Relaxed surfaces of MgLiCl3 (P-31m)

Miller indices refer to the conventional cell with roughly a = 6.3 Å, c = 6.0 Å. A slab's termination, or an adsorbate's site, needn't be the most stable one. Unless it was free, the lattice is the bulk crystal's, which may come from another functional.

A (0001) slab (12 Cl, 4 Li and 4 Mg atoms), relaxed in r2SCAN+rVV10:
20
Lattice="6.374 0 0 -3.187 5.52 0 0 0 23.7198" pbc="T T F"
Li 0 0 6.852
Cl 4.135 0 7.362
Cl 1.12 1.939 7.362
Cl -2.067 3.581 7.362
Mg 3.187 1.84 8.807
Mg 0 3.68 8.807
Li 0 0 10.062
Cl 2.276 0 10.203
Cl -1.138 1.971 10.203
Cl 2.049 3.549 10.203
Cl 4.098 0 13.517
Cl 1.138 1.971 13.517
Cl -2.049 3.549 13.517
Li 0 0 13.657
Mg 3.187 1.84 14.912
Mg 0 3.68 14.912
Cl 2.239 0 16.358
Cl -1.12 1.939 16.358
Cl 2.067 3.581 16.358
Li 0 0 16.868

A (0001) slab (18 Cl, 6 Li and 6 Mg atoms), relaxed in r2SCAN+rVV10 with the first 10 atoms held:
30
Lattice="6.374 0 0 -3.187 5.52 0 0 0 30.0514" pbc="T T F"
Li 0 0 13.492
Cl 4.106 0 13.599
Cl 1.134 1.964 13.599
Cl -2.053 3.556 13.599
Mg 3.187 1.84 15.026
Mg 0 3.68 15.026
Cl 2.268 0 16.453
Cl -1.134 1.964 16.453
Cl 2.053 3.556 16.453
Li 0 0 16.56
Li 0 0 6.876
Cl 4.16 0 7.508
Cl 1.107 1.918 7.508
Cl -2.08 3.602 7.508
Mg 3.187 1.84 8.971
Mg 0 3.68 8.971
Li 0 0 9.906
Cl 2.256 0 10.33
Cl -1.128 1.954 10.33
Cl 2.059 3.566 10.33
Cl 4.118 0 19.722
Cl 1.128 1.954 19.722
Cl -2.059 3.566 19.722
Li 0 0 20.145
Mg 3.187 1.84 21.081
Mg 0 3.68 21.081
Cl 2.214 0 22.543
Cl -1.107 1.918 22.543
Cl 2.08 3.602 22.543
Li 0 0 23.176
